Relaxed structures from a DFT study of the etch step (*N)2SnF2 + H2O(g) → (*N)SnF2(OH) + *NH (H2O breaking the Sn-N back bond; once the site has reacted with 1 HF; Sn in place of the reacting Si atom; the site also has a dative bond to *NH2) on β-Si3N4(0001) with 6.0 NH2 and 6.0 NH per nm²

They can include metastable forms, forms that only their symmetry keeps from distorting, and reference structures, such as a clean host or a free molecule. Many lattices were held, and may come from another functional. Learned potentials proposed many of the starting structures, and made any amorphous part.

A slab (2 F, 46 H, 68 N, 1 O, 44 Si and 1 Sn atoms), relaxed in r2SCAN+rVV10 with the first 60 atoms held:
162
Lattice="13.1581 0 0 -6.5791 11.3953 0 0 0 25" pbc="T T F"
H 10.907 0.976 6
H 6.859 1.361 6
H 1.971 1.461 6
H 4.328 4.775 6
H 0.28 5.159 6
H 8.55 5.26 6
H -2.251 8.573 6
H 6.859 8.958 6
H 1.971 9.058 6
H 4.546 1.866 6.36
H -0.657 2.727 6.36
H 9.269 3.005 6.359
H -2.033 5.664 6.36
H 5.922 6.525 6.36
H 2.689 6.803 6.359
H 4.546 9.463 6.36
H -0.657 10.323 6.36
H -3.89 10.602 6.359
N 8.772 0 7.197
Si 10.487 0.212 7.197
Si 7.731 1.379 7.197
Si 1.52 2.207 7.197
N -0.203 2.392 7.197
N 4.609 2.426 7.197
N 8.752 2.779 7.197
N 2.193 3.798 7.197
Si 3.908 4.011 7.197
Si 1.152 5.177 7.197
Si 8.099 6.006 7.197
N -1.97 6.225 7.197
N 6.376 6.191 7.197
N 2.173 6.577 7.197
N -4.386 7.597 7.197
Si -2.672 7.809 7.197
Si 7.731 8.975 7.197
Si 1.52 9.804 7.197
N -0.203 9.989 7.197
N 4.609 10.023 7.197
N -4.406 10.375 7.197
N 4.386 0 8.649
N 10.985 1.02 8.649
N 1.97 1.372 8.649
N 6.783 1.406 8.649
Si 5.059 1.591 8.649
Si -1.152 2.42 8.649
Si 9.251 3.586 8.649
N -2.193 3.799 8.649
N 4.406 4.818 8.649
N 0.203 5.205 8.649
N 8.549 5.171 8.649
Si -1.52 5.389 8.649
Si 5.427 6.218 8.649
Si 2.672 7.384 8.649
N 4.386 7.597 8.649
N -2.173 8.617 8.649
N 1.97 8.969 8.649
N 6.782 9.003 8.649
Si 5.059 9.188 8.649
Si -1.152 10.017 8.649
Si -3.908 11.183 8.649
N 8.779 0.001 10.123
Si 10.495 0.201 10.103
Si 7.731 1.379 10.095
N -0.228 2.403 10.115
N 4.616 2.413 10.091
N 8.749 2.779 10.08
N 2.192 3.775 10.143
Si 3.908 3.997 10.104
Si 1.167 5.17 10.107
Si 8.08 6.01 10.093
N -1.948 6.228 10.084
N 6.363 6.208 10.085
N 2.183 6.587 10.096
N -4.382 7.59 10.129
Si -2.664 7.802 10.099
Si 7.748 8.98 10.09
Si 1.506 9.808 10.098
N -0.218 9.986 10.095
N 4.634 10.02 10.101
N -4.371 10.357 10.085
Si 1.512 2.171 10.165
N 6.788 1.404 11.542
Si -1.244 2.454 11.507
Si 9.215 3.608 11.521
N 4.409 4.826 11.536
N 8.504 5.164 11.537
Si -1.488 5.399 11.531
Si 5.417 6.214 11.543
Si 2.675 7.415 11.547
N 1.965 8.988 11.548
N 10.987 1.004 11.58
N 1.881 1.286 11.596
Si 5.065 1.594 11.555
N 10.916 3.841 11.555
N 0.229 5.198 11.567
N 4.395 7.614 11.647
N -2.165 8.59 11.559
N 6.811 9.005 11.554
Si 5.093 9.188 11.554
Si -1.165 10.002 11.556
Si -3.909 11.177 11.552
N -2.191 11.391 11.652
N 4.611 2.5 12.921
N 8.746 2.713 12.9
N -1.991 6.229 12.926
N 6.431 6.211 12.913
N -0.17 9.983 12.945
N -4.367 10.225 12.943
Si 10.416 0.211 13.028
Si 7.699 1.363 13.007
Si 3.932 4.068 13.026
Si 1.179 5.218 13.048
Si 8.109 5.959 13.011
N 2.166 6.603 12.95
Si -2.65 7.791 13.019
Si 7.749 8.837 12.997
Si 1.522 9.785 13.019
N 4.632 10.092 12.952
N -0.469 2.605 13.075
N 2.153 11.387 13.141
N 2.251 3.914 13.231
N 8.813 7.52 13.17
H -0.523 3.575 13.432
H 6.332 11.323 13.48
Sn 1.528 2.051 13.585
H -2.363 5.589 13.625
H 2.93 6.545 13.626
H 6.061 6.82 13.641
H -3.59 10.173 13.608
H -0.52 10.652 13.632
H 4.275 1.867 13.652
H 9.366 2.89 13.682
H 4.269 9.454 13.664
H -1.087 2.117 13.751
H -5.346 11.004 13.786
O 0.442 0.214 14.113
N 6.751 1.311 14.435
N 4.411 4.959 14.43
N 0.151 5.127 14.416
N 8.628 5.114 14.432
N -2.237 8.681 14.433
N 6.766 8.738 14.417
N 2.128 9.015 14.436
F 2.983 1.026 14.481
N 10.879 0.999 14.51
H 6.049 2.007 14.633
H 8.158 4.245 14.648
H 5.391 5.078 14.638
H 1.837 8.068 14.637
H -1.269 8.911 14.601
H -0.503 5.853 14.654
H 6.155 9.498 14.672
H 11.69 0.703 15.041
H 10.124 1.239 15.136
H 0.462 4.549 15.19
H 7.293 8.445 15.23
H 7.151 0.905 15.267
H 3.885 4.693 15.253
H 8.669 5.703 15.255
H -2.721 8.429 15.284
H 2.128 9.592 15.267
F 0.931 2.56 15.43

A slab (2 F, 46 H, 68 N, 1 O, 44 Si and 1 Sn atoms), relaxed in r2SCAN+rVV10 with the first 60 atoms held:
162
Lattice="13.1581 0 0 -6.5791 11.3953 0 0 0 25" pbc="T T F"
H 10.907 0.976 6
H 6.859 1.361 6
H 1.971 1.461 6
H 4.328 4.775 6
H 0.28 5.159 6
H 8.55 5.26 6
H -2.251 8.573 6
H 6.859 8.958 6
H 1.971 9.058 6
H 4.546 1.866 6.36
H -0.657 2.727 6.36
H 9.269 3.005 6.359
H -2.033 5.664 6.36
H 5.922 6.525 6.36
H 2.689 6.803 6.359
H 4.546 9.463 6.36
H -0.657 10.323 6.36
H -3.89 10.602 6.359
N 8.772 0 7.197
Si 10.487 0.212 7.197
Si 7.731 1.379 7.197
Si 1.52 2.207 7.197
N -0.203 2.392 7.197
N 4.609 2.426 7.197
N 8.752 2.779 7.197
N 2.193 3.798 7.197
Si 3.908 4.011 7.197
Si 1.152 5.177 7.197
Si 8.099 6.006 7.197
N -1.97 6.225 7.197
N 6.376 6.191 7.197
N 2.173 6.577 7.197
N -4.386 7.597 7.197
Si -2.672 7.809 7.197
Si 7.731 8.975 7.197
Si 1.52 9.804 7.197
N -0.203 9.989 7.197
N 4.609 10.023 7.197
N -4.406 10.375 7.197
N 4.386 0 8.649
N 10.985 1.02 8.649
N 1.97 1.372 8.649
N 6.783 1.406 8.649
Si 5.059 1.591 8.649
Si -1.152 2.42 8.649
Si 9.251 3.586 8.649
N -2.193 3.799 8.649
N 4.406 4.818 8.649
N 0.203 5.205 8.649
N 8.549 5.171 8.649
Si -1.52 5.389 8.649
Si 5.427 6.218 8.649
Si 2.672 7.384 8.649
N 4.386 7.597 8.649
N -2.173 8.617 8.649
N 1.97 8.969 8.649
N 6.782 9.003 8.649
Si 5.059 9.188 8.649
Si -1.152 10.017 8.649
Si -3.908 11.183 8.649
N 8.784 0.001 10.129
Si 10.503 0.2 10.112
Si 7.741 1.383 10.096
Si 1.497 2.209 10.117
N -0.231 2.401 10.127
N 4.6 2.408 10.09
N 8.752 2.787 10.085
Si 3.914 4.002 10.107
Si 1.157 5.181 10.113
Si 8.076 6.007 10.098
N -1.948 6.231 10.081
N 6.357 6.194 10.09
N 2.179 6.584 10.091
N 8.773 7.587 10.129
Si -2.667 7.804 10.099
Si 7.742 8.972 10.096
Si 1.51 9.807 10.101
N -0.214 9.995 10.09
N 4.633 10.017 10.096
N -4.369 10.35 10.081
N 2.194 3.779 10.15
N 6.803 1.418 11.545
Si -1.244 2.463 11.543
Si 9.209 3.619 11.535
N 4.395 4.813 11.55
Si -1.5 5.412 11.536
Si 2.674 7.407 11.545
N 1.948 8.974 11.548
N 4.4 0.017 11.63
N 11.013 0.995 11.591
N 1.776 1.224 11.579
Si 5.09 1.608 11.553
N 10.914 3.848 11.564
N 0.219 5.196 11.568
N 8.497 5.176 11.551
Si 5.409 6.203 11.552
N 4.391 7.6 11.625
N -2.17 8.607 11.55
N 6.808 9.027 11.555
Si 5.085 9.178 11.554
Si -1.157 10.006 11.55
Si -3.861 11.12 11.553
H 0.856 0.779 11.704
N 4.582 2.481 12.905
N 8.753 2.719 12.913
N 6.415 6.223 12.927
N -2.028 6.256 12.911
N 2.186 6.554 12.931
N -0.167 10.006 12.935
N 4.553 10.026 12.931
N -4.344 10.251 12.927
Si 10.452 0.183 13.048
Si 7.716 1.362 13.017
Si 3.897 4.039 13.035
Si 8.1 5.996 13.023
Si -2.682 7.826 13.02
Si 7.735 8.924 13.021
Si 1.526 9.793 13.018
N -0.476 2.618 13.124
Si 1.167 5.195 13.053
N 8.778 7.569 13.183
N 2.17 11.388 13.151
N 2.21 3.854 13.256
H -0.571 3.594 13.455
H 4.255 1.849 13.642
H -2.395 5.621 13.617
H 2.941 6.512 13.618
H 6.05 6.858 13.635
H 4.161 9.384 13.622
H -0.52 10.667 13.628
H 9.41 2.847 13.675
H -3.629 10.281 13.655
H -1.135 2.118 13.763
Sn 1.463 2.093 13.979
O 0.441 0.443 14.425
N 6.743 1.309 14.427
N 4.384 4.929 14.432
N 8.64 5.147 14.431
N 0.123 5.184 14.407
N -2.228 8.695 14.433
N 6.731 8.862 14.418
N 2.091 8.984 14.428
N 10.919 0.967 14.513
H -5.51 11.109 14.468
H 6.038 2.004 14.618
H 8.205 4.257 14.634
H 5.366 5.072 14.618
H -0.52 5.939 14.58
H 1.788 8.037 14.607
H -1.252 8.898 14.592
H 6.095 9.632 14.577
F 3.098 1.175 14.678
H 11.809 0.674 14.922
H 10.203 1.116 15.209
H 0.425 4.672 15.231
H 7.139 0.915 15.267
H 3.876 4.667 15.268
H 8.673 5.722 15.263
H -2.708 8.446 15.287
H 7.203 8.597 15.272
H 2.113 9.539 15.273
F 0.998 2.903 15.73

A slab (2 F, 46 H, 68 N, 1 O, 44 Si and 1 Sn atoms), relaxed in r2SCAN+rVV10 with the first 60 atoms held:
162
Lattice="13.1581 0 0 -6.5791 11.3953 0 0 0 25" pbc="T T F"
H 10.907 0.976 6
H 6.859 1.361 6
H 1.971 1.461 6
H 4.328 4.775 6
H 0.28 5.159 6
H 8.55 5.26 6
H -2.251 8.573 6
H 6.859 8.958 6
H 1.971 9.058 6
H 4.546 1.866 6.36
H -0.657 2.727 6.36
H 9.269 3.005 6.359
H -2.033 5.664 6.36
H 5.922 6.525 6.36
H 2.689 6.803 6.359
H 4.546 9.463 6.36
H -0.657 10.323 6.36
H -3.89 10.602 6.359
N 8.772 0 7.197
Si 10.487 0.212 7.197
Si 7.731 1.379 7.197
Si 1.52 2.207 7.197
N -0.203 2.392 7.197
N 4.609 2.426 7.197
N 8.752 2.779 7.197
N 2.193 3.798 7.197
Si 3.908 4.011 7.197
Si 1.152 5.177 7.197
Si 8.099 6.006 7.197
N -1.97 6.225 7.197
N 6.376 6.191 7.197
N 2.173 6.577 7.197
N -4.386 7.597 7.197
Si -2.672 7.809 7.197
Si 7.731 8.975 7.197
Si 1.52 9.804 7.197
N -0.203 9.989 7.197
N 4.609 10.023 7.197
N -4.406 10.375 7.197
N 4.386 0 8.649
N 10.985 1.02 8.649
N 1.97 1.372 8.649
N 6.783 1.406 8.649
Si 5.059 1.591 8.649
Si -1.152 2.42 8.649
Si 9.251 3.586 8.649
N -2.193 3.799 8.649
N 4.406 4.818 8.649
N 0.203 5.205 8.649
N 8.549 5.171 8.649
Si -1.52 5.389 8.649
Si 5.427 6.218 8.649
Si 2.672 7.384 8.649
N 4.386 7.597 8.649
N -2.173 8.617 8.649
N 1.97 8.969 8.649
N 6.782 9.003 8.649
Si 5.059 9.188 8.649
Si -1.152 10.017 8.649
Si -3.908 11.183 8.649
N 8.785 0.002 10.133
Si 10.506 0.201 10.114
Si 7.742 1.384 10.097
Si 1.502 2.206 10.105
N -0.224 2.386 10.127
N 4.627 2.416 10.09
N 8.756 2.788 10.088
N 2.193 3.79 10.147
Si 3.915 4.001 10.109
Si 1.159 5.184 10.111
Si 8.077 6.005 10.099
N -1.95 6.226 10.083
N 6.354 6.182 10.094
N 2.177 6.588 10.091
N 8.771 7.591 10.125
Si -2.668 7.8 10.098
Si 7.737 8.978 10.098
Si 1.512 9.806 10.101
N -0.213 9.989 10.091
N 4.629 10.015 10.096
N -4.402 10.379 10.092
N 2.007 1.354 11.519
Si 5.093 1.585 11.544
Si 9.226 3.613 11.539
Si -1.501 5.402 11.537
Si 2.678 7.406 11.542
N -2.177 8.603 11.55
N 1.955 8.973 11.55
Si 5.085 9.174 11.549
Si -3.886 11.162 11.549
N 11.011 0.991 11.598
N 6.806 1.416 11.551
Si -1.208 2.436 11.558
N 10.936 3.827 11.577
N 4.382 4.806 11.568
N 0.221 5.199 11.573
N 8.512 5.176 11.551
Si 5.407 6.195 11.557
N 4.394 7.595 11.624
N 6.803 9.012 11.552
Si -1.154 9.995 11.555
N -2.175 11.387 11.647
H 2.634 1.999 12.006
N 4.523 2.456 12.884
N 8.758 2.718 12.919
N 6.419 6.218 12.928
N -2.043 6.252 12.906
N 2.201 6.541 12.924
N -0.159 9.989 12.938
N 4.563 10.019 12.93
Si 10.456 0.172 13.047
Si 7.721 1.359 13.02
Si 8.107 6.004 13.016
Si -2.685 7.825 13.015
Si 7.721 8.934 13.019
Si 1.533 9.786 13.023
N -4.401 10.314 12.951
Si 3.885 4.035 13.058
Si 1.157 5.206 13.06
N -0.478 2.614 13.172
N 8.774 7.586 13.173
N 2.173 11.384 13.166
N 2.185 3.85 13.329
H -0.617 3.595 13.464
H -2.42 5.619 13.61
H 2.946 6.518 13.621
H 6.062 6.866 13.632
H 4.195 9.377 13.632
H -3.651 10.28 13.646
H -0.511 10.656 13.625
H 4.245 1.85 13.66
H 9.421 2.835 13.678
H -1.171 2.116 13.784
H -5.503 11.205 14.149
Sn 1.378 2.205 14.27
N 6.73 1.311 14.419
N 4.415 4.903 14.447
N 0.1 5.249 14.402
N 8.656 5.165 14.426
N -2.24 8.708 14.42
N 6.72 8.852 14.42
N 2.1 8.973 14.431
N 10.953 0.934 14.516
H -0.563 6.001 14.501
H 6.035 2.018 14.609
H 8.232 4.269 14.626
H 5.4 5.073 14.584
H 1.784 8.031 14.614
H -1.269 8.921 14.589
H 6.12 9.646 14.602
O 0.57 0.453 14.682
H 11.85 0.624 14.9
F 3.124 1.508 14.941
H 10.255 1.057 15.234
H 7.123 0.929 15.267
H 3.953 4.626 15.304
H 0.379 4.812 15.273
H 8.677 5.739 15.261
H -2.744 8.509 15.273
H 7.239 8.626 15.261
H 2.131 9.529 15.275
F 0.779 3.041 15.936

A slab (2 F, 46 H, 68 N, 1 O, 44 Si and 1 Sn atoms), relaxed in r2SCAN+rVV10 with the first 60 atoms held:
162
Lattice="13.1581 0 0 -6.5791 11.3953 0 0 0 25" pbc="T T F"
H 10.907 0.976 6
H 6.859 1.361 6
H 1.971 1.461 6
H 4.328 4.775 6
H 0.28 5.159 6
H 8.55 5.26 6
H -2.251 8.573 6
H 6.859 8.958 6
H 1.971 9.058 6
H 4.546 1.866 6.36
H -0.657 2.727 6.36
H 9.269 3.005 6.359
H -2.033 5.664 6.36
H 5.922 6.525 6.36
H 2.689 6.803 6.359
H 4.546 9.463 6.36
H -0.657 10.323 6.36
H -3.89 10.602 6.359
N 8.772 0 7.197
Si 10.487 0.212 7.197
Si 7.731 1.379 7.197
Si 1.52 2.207 7.197
N -0.203 2.392 7.197
N 4.609 2.426 7.197
N 8.752 2.779 7.197
N 2.193 3.798 7.197
Si 3.908 4.011 7.197
Si 1.152 5.177 7.197
Si 8.099 6.006 7.197
N -1.97 6.225 7.197
N 6.376 6.191 7.197
N 2.173 6.577 7.197
N -4.386 7.597 7.197
Si -2.672 7.809 7.197
Si 7.731 8.975 7.197
Si 1.52 9.804 7.197
N -0.203 9.989 7.197
N 4.609 10.023 7.197
N -4.406 10.375 7.197
N 4.386 0 8.649
N 10.985 1.02 8.649
N 1.97 1.372 8.649
N 6.783 1.406 8.649
Si 5.059 1.591 8.649
Si -1.152 2.42 8.649
Si 9.251 3.586 8.649
N -2.193 3.799 8.649
N 4.406 4.818 8.649
N 0.203 5.205 8.649
N 8.549 5.171 8.649
Si -1.52 5.389 8.649
Si 5.427 6.218 8.649
Si 2.672 7.384 8.649
N 4.386 7.597 8.649
N -2.173 8.617 8.649
N 1.97 8.969 8.649
N 6.782 9.003 8.649
Si 5.059 9.188 8.649
Si -1.152 10.017 8.649
Si -3.908 11.183 8.649
N 8.779 0.001 10.127
Si 10.497 0.197 10.104
Si 7.738 1.385 10.098
Si 1.51 2.194 10.128
N -0.227 2.408 10.116
N 4.62 2.418 10.09
N 8.75 2.794 10.093
N 2.191 3.788 10.146
Si 3.911 4.001 10.107
Si 1.159 5.179 10.11
Si 8.076 6.009 10.097
N -1.947 6.227 10.088
N 6.356 6.194 10.092
N 2.175 6.589 10.096
N 8.772 7.587 10.127
Si -2.668 7.804 10.099
Si 7.741 8.974 10.097
Si 1.51 9.804 10.1
N -0.212 9.986 10.09
N 4.626 10.015 10.096
N -4.362 10.341 10.072
N 1.933 1.278 11.513
N 6.8 1.411 11.548
Si 5.08 1.593 11.546
Si -1.24 2.447 11.514
Si 9.21 3.626 11.543
Si -1.501 5.41 11.548
Si -3.878 11.152 11.521
N 10.988 1.002 11.578
N 10.921 3.839 11.597
N 4.395 4.816 11.556
N 0.219 5.187 11.575
N 8.505 5.191 11.558
Si 5.409 6.21 11.554
Si 2.67 7.405 11.553
N 4.388 7.605 11.637
N -2.173 8.607 11.552
N 1.954 8.976 11.553
N 6.81 9.032 11.557
Si 5.09 9.184 11.553
Si -1.153 10 11.552
N -2.171 11.393 11.635
N 4.597 2.485 12.91
N 8.74 2.729 12.923
N 6.417 6.247 12.931
N -2.03 6.265 12.924
N 2.173 6.547 12.944
N -0.161 9.991 12.94
N 4.578 10.048 12.932
N -4.398 10.367 12.95
Si 10.443 0.188 13.028
Si 7.711 1.364 13.015
Si 3.908 4.044 13.041
Si 8.106 6.041 13.014
Si -2.682 7.842 13.023
Si 7.73 8.997 13.033
Si 1.53 9.792 13.022
N -0.416 2.542 13.075
Si 1.168 5.173 13.053
N -4.386 7.623 13.178
N 2.167 11.391 13.158
N 2.218 3.843 13.291
Sn 1.588 1.891 13.433
H -0.46 3.504 13.464
H -2.427 5.631 13.616
H 2.931 6.512 13.628
H 6.06 6.91 13.62
H -0.526 10.641 13.635
H 4.364 1.873 13.69
H -1.047 2.03 13.729
H 9.399 2.859 13.682
H 4.239 9.41 13.652
H -3.689 10.379 13.683
N 6.747 1.31 14.439
N 4.4 4.937 14.434
N 0.108 5.084 14.404
N 8.654 5.19 14.424
N -2.234 8.718 14.435
N 6.735 8.919 14.443
N 2.104 8.989 14.434
N 10.938 0.973 14.494
H 8.215 4.297 14.607
H 5.377 5.133 14.591
H -0.564 5.813 14.583
H 1.793 8.046 14.618
H -1.257 8.892 14.615
H 6.218 9.768 14.634
F 0.543 0.688 14.696
F 3.007 1.354 14.746
H 6.111 2.06 14.664
H 11.793 0.645 14.935
H 10.223 1.179 15.176
H 0.473 4.638 15.239
H 7.17 0.909 15.264
H 3.91 4.695 15.284
H 8.647 5.76 15.261
H -2.74 8.485 15.278
H 7.278 8.677 15.265
H 2.132 9.549 15.275
H 0.696 1.95 16.09
H 2.066 2.548 16.211
O 1.134 2.799 16.271

A slab (2 F, 46 H, 68 N, 1 O, 44 Si and 1 Sn atoms), relaxed in r2SCAN+rVV10 with the first 60 atoms held:
162
Lattice="13.1581 0 0 -6.5791 11.3953 0 0 0 25" pbc="T T F"
H 10.907 0.976 6
H 6.859 1.361 6
H 1.971 1.461 6
H 4.328 4.775 6
H 0.28 5.159 6
H 8.55 5.26 6
H -2.251 8.573 6
H 6.859 8.958 6
H 1.971 9.058 6
H 4.546 1.866 6.36
H -0.657 2.727 6.36
H 9.269 3.005 6.359
H -2.033 5.664 6.36
H 5.922 6.525 6.36
H 2.689 6.803 6.359
H 4.546 9.463 6.36
H -0.657 10.323 6.36
H -3.89 10.602 6.359
N 8.772 0 7.197
Si 10.487 0.212 7.197
Si 7.731 1.379 7.197
Si 1.52 2.207 7.197
N -0.203 2.392 7.197
N 4.609 2.426 7.197
N 8.752 2.779 7.197
N 2.193 3.798 7.197
Si 3.908 4.011 7.197
Si 1.152 5.177 7.197
Si 8.099 6.006 7.197
N -1.97 6.225 7.197
N 6.376 6.191 7.197
N 2.173 6.577 7.197
N -4.386 7.597 7.197
Si -2.672 7.809 7.197
Si 7.731 8.975 7.197
Si 1.52 9.804 7.197
N -0.203 9.989 7.197
N 4.609 10.023 7.197
N -4.406 10.375 7.197
N 4.386 0 8.649
N 10.985 1.02 8.649
N 1.97 1.372 8.649
N 6.783 1.406 8.649
Si 5.059 1.591 8.649
Si -1.152 2.42 8.649
Si 9.251 3.586 8.649
N -2.193 3.799 8.649
N 4.406 4.818 8.649
N 0.203 5.205 8.649
N 8.549 5.171 8.649
Si -1.52 5.389 8.649
Si 5.427 6.218 8.649
Si 2.672 7.384 8.649
N 4.386 7.597 8.649
N -2.173 8.617 8.649
N 1.97 8.969 8.649
N 6.782 9.003 8.649
Si 5.059 9.188 8.649
Si -1.152 10.017 8.649
Si -3.908 11.183 8.649
N 8.779 0 10.127
Si 10.496 0.197 10.104
Si 7.739 1.385 10.098
Si 1.51 2.197 10.124
N -0.226 2.411 10.113
N 4.621 2.418 10.09
N 8.75 2.795 10.093
Si 3.914 4.002 10.111
Si 1.158 5.18 10.112
Si 8.075 6.008 10.097
N -1.942 6.229 10.089
N 6.355 6.192 10.092
N 2.173 6.589 10.096
N 8.773 7.586 10.126
Si -2.667 7.805 10.1
Si 7.741 8.973 10.097
Si 1.51 9.803 10.101
N -0.212 9.984 10.09
N 4.626 10.015 10.095
N -4.36 10.339 10.071
N 2.192 3.79 10.155
N 1.942 1.281 11.502
N 6.802 1.41 11.548
Si 5.083 1.593 11.546
Si -1.242 2.448 11.51
Si 9.207 3.627 11.545
Si -1.502 5.41 11.549
Si -3.874 11.153 11.516
N 10.989 1.001 11.577
N 10.92 3.84 11.596
N 4.392 4.817 11.563
N 0.221 5.181 11.583
N 8.506 5.194 11.558
Si 5.408 6.212 11.554
Si 2.672 7.404 11.553
N 4.389 7.606 11.634
N -2.176 8.612 11.551
N 1.953 8.974 11.555
N 6.81 9.034 11.556
Si 5.09 9.185 11.551
Si -1.149 10.001 11.553
N -2.168 11.392 11.634
N 4.599 2.485 12.905
N 8.738 2.731 12.924
N -2.04 6.267 12.922
N 6.422 6.262 12.925
N 2.187 6.532 12.941
N -0.157 9.991 12.94
N 4.582 10.05 12.93
Si 10.449 0.19 13.033
Si 7.712 1.363 13.018
Si 8.109 6.051 13.012
Si -2.683 7.849 13.024
Si 7.725 9.008 13.036
Si 1.534 9.793 13.025
N -4.42 10.396 12.957
N -0.407 2.536 13.06
Si 3.922 4.044 13.057
Si 1.169 5.171 13.06
N -4.387 7.637 13.175
N 2.172 11.392 13.159
Sn 1.592 1.847 13.428
N 2.221 3.834 13.364
H -0.445 3.493 13.459
H -2.454 5.634 13.606
H 2.943 6.506 13.628
H 6.063 6.924 13.613
H -0.523 10.641 13.635
H 4.359 1.871 13.684
H -1.034 2.029 13.719
H 9.405 2.85 13.679
H 4.254 9.413 13.655
H -3.714 10.412 13.694
N 6.747 1.306 14.439
N 4.441 4.936 14.435
N 0.089 5.111 14.402
N 8.658 5.202 14.42
N -2.236 8.724 14.433
N 6.735 8.929 14.447
N 2.108 8.987 14.432
N 10.943 0.972 14.495
H 5.421 5.156 14.529
H -0.6 5.843 14.497
H 8.229 4.303 14.599
H 1.8 8.045 14.625
H -1.261 8.905 14.619
F 3.041 1.309 14.696
H 6.109 2.052 14.669
H 6.215 9.772 14.653
F 0.561 0.827 14.8
H 11.819 0.705 14.939
H 10.23 1.184 15.177
H 7.164 0.897 15.263
H 2.245 3.77 15.308
H 4.018 4.685 15.321
H 0.473 4.814 15.292
H 8.652 5.766 15.261
H -2.749 8.507 15.276
H 7.269 8.665 15.267
H 2.163 9.545 15.273
O 2.134 3.692 16.278
H 2.315 2.758 16.438

A slab (2 F, 46 H, 68 N, 1 O, 44 Si and 1 Sn atoms), relaxed in r2SCAN+rVV10 with the first 60 atoms held:
162
Lattice="13.1581 0 0 -6.5791 11.3953 0 0 0 25" pbc="T T F"
H 10.907 0.976 6
H 6.859 1.361 6
H 1.971 1.461 6
H 4.328 4.775 6
H 0.28 5.159 6
H 8.55 5.26 6
H -2.251 8.573 6
H 6.859 8.958 6
H 1.971 9.058 6
H 4.546 1.866 6.36
H -0.657 2.727 6.36
H 9.269 3.005 6.359
H -2.033 5.664 6.36
H 5.922 6.525 6.36
H 2.689 6.803 6.359
H 4.546 9.463 6.36
H -0.657 10.323 6.36
H -3.89 10.602 6.359
N 8.772 0 7.197
Si 10.487 0.212 7.197
Si 7.731 1.379 7.197
Si 1.52 2.207 7.197
N -0.203 2.392 7.197
N 4.609 2.426 7.197
N 8.752 2.779 7.197
N 2.193 3.798 7.197
Si 3.908 4.011 7.197
Si 1.152 5.177 7.197
Si 8.099 6.006 7.197
N -1.97 6.225 7.197
N 6.376 6.191 7.197
N 2.173 6.577 7.197
N -4.386 7.597 7.197
Si -2.672 7.809 7.197
Si 7.731 8.975 7.197
Si 1.52 9.804 7.197
N -0.203 9.989 7.197
N 4.609 10.023 7.197
N -4.406 10.375 7.197
N 4.386 0 8.649
N 10.985 1.02 8.649
N 1.97 1.372 8.649
N 6.783 1.406 8.649
Si 5.059 1.591 8.649
Si -1.152 2.42 8.649
Si 9.251 3.586 8.649
N -2.193 3.799 8.649
N 4.406 4.818 8.649
N 0.203 5.205 8.649
N 8.549 5.171 8.649
Si -1.52 5.389 8.649
Si 5.427 6.218 8.649
Si 2.672 7.384 8.649
N 4.386 7.597 8.649
N -2.173 8.617 8.649
N 1.97 8.969 8.649
N 6.782 9.003 8.649
Si 5.059 9.188 8.649
Si -1.152 10.017 8.649
Si -3.908 11.183 8.649
N 8.778 -0.001 10.128
Si 10.496 0.193 10.103
Si 7.735 1.382 10.097
Si 1.512 2.183 10.147
N -0.228 2.412 10.115
N 4.619 2.416 10.091
N 8.746 2.79 10.087
Si 3.911 3.999 10.107
Si 1.159 5.176 10.111
Si 8.077 6.012 10.095
N -1.948 6.227 10.085
N 6.358 6.193 10.089
N 2.174 6.588 10.096
N -4.382 7.589 10.128
Si -2.664 7.806 10.101
Si 7.746 8.98 10.097
Si 1.506 9.805 10.099
N -0.214 9.985 10.091
N 4.631 10.015 10.096
N -4.364 10.35 10.074
N 2.189 3.786 10.153
N 6.799 1.416 11.549
Si 5.077 1.587 11.548
Si -1.258 2.445 11.496
Si 9.2 3.622 11.535
Si -1.513 5.407 11.539
Si 5.413 6.208 11.55
Si 2.688 7.417 11.54
Si -3.888 11.164 11.533
N 10.988 0.997 11.577
N 1.913 1.286 11.553
N 10.909 3.84 11.569
N 4.404 4.809 11.557
N 0.215 5.199 11.591
N 8.495 5.184 11.555
N 4.401 7.608 11.621
N -2.149 8.584 11.558
N 1.954 8.977 11.551
N 6.82 9.025 11.558
Si 5.104 9.186 11.552
Si -1.155 9.999 11.554
N -2.172 11.391 11.628
N 4.585 2.468 12.918
N 8.746 2.726 12.919
N -2.044 6.228 12.939
N 6.411 6.246 12.935
N 2.226 6.557 12.937
N -0.156 10 12.939
N 4.573 10.041 12.925
N -4.333 10.292 12.919
Si 10.456 0.184 13.034
Si 7.714 1.362 13.014
Si 3.907 4.031 13.036
Si 1.207 5.2 13.033
Si 8.096 6.024 13.015
Si -2.681 7.827 13.027
Si 7.748 8.979 13.031
Si 1.537 9.798 13.02
N -0.466 2.595 13.067
N 8.755 0 13.165
N -4.381 7.592 13.183
N 2.217 3.855 13.293
H -0.543 3.559 13.383
Sn 1.511 1.91 13.502
H -2.546 5.599 13.569
H 3.01 6.487 13.589
H 6.065 6.928 13.611
H -0.514 10.658 13.63
H 4.298 1.85 13.677
H -1.094 2.094 13.735
H 9.435 2.817 13.658
H 4.267 9.406 13.66
H -3.668 10.37 13.685
F 0.448 0.427 14.308
H -0.633 5.872 14.322
N 6.745 1.308 14.434
N 4.411 4.928 14.43
N 8.652 5.165 14.418
N -2.206 8.681 14.44
N 6.743 8.902 14.435
N 2.106 8.99 14.431
N 10.944 0.987 14.493
H 5.397 5.123 14.544
N 0.194 5.291 14.473
H 6.081 2.042 14.633
H 8.244 4.255 14.587
H 1.833 8.031 14.579
H -1.23 8.883 14.595
H 6.288 9.785 14.637
F 2.934 1.343 14.775
H 11.827 0.693 14.905
H 10.229 1.125 15.193
H 0.736 5.721 15.22
H 7.28 8.625 15.25
H 7.174 0.94 15.271
H 3.997 4.592 15.29
H 8.635 5.724 15.262
H -2.694 8.45 15.294
H 2.097 9.531 15.284
H 0.452 3.725 15.353
O 0.679 2.791 15.607
H 1.494 2.815 16.122
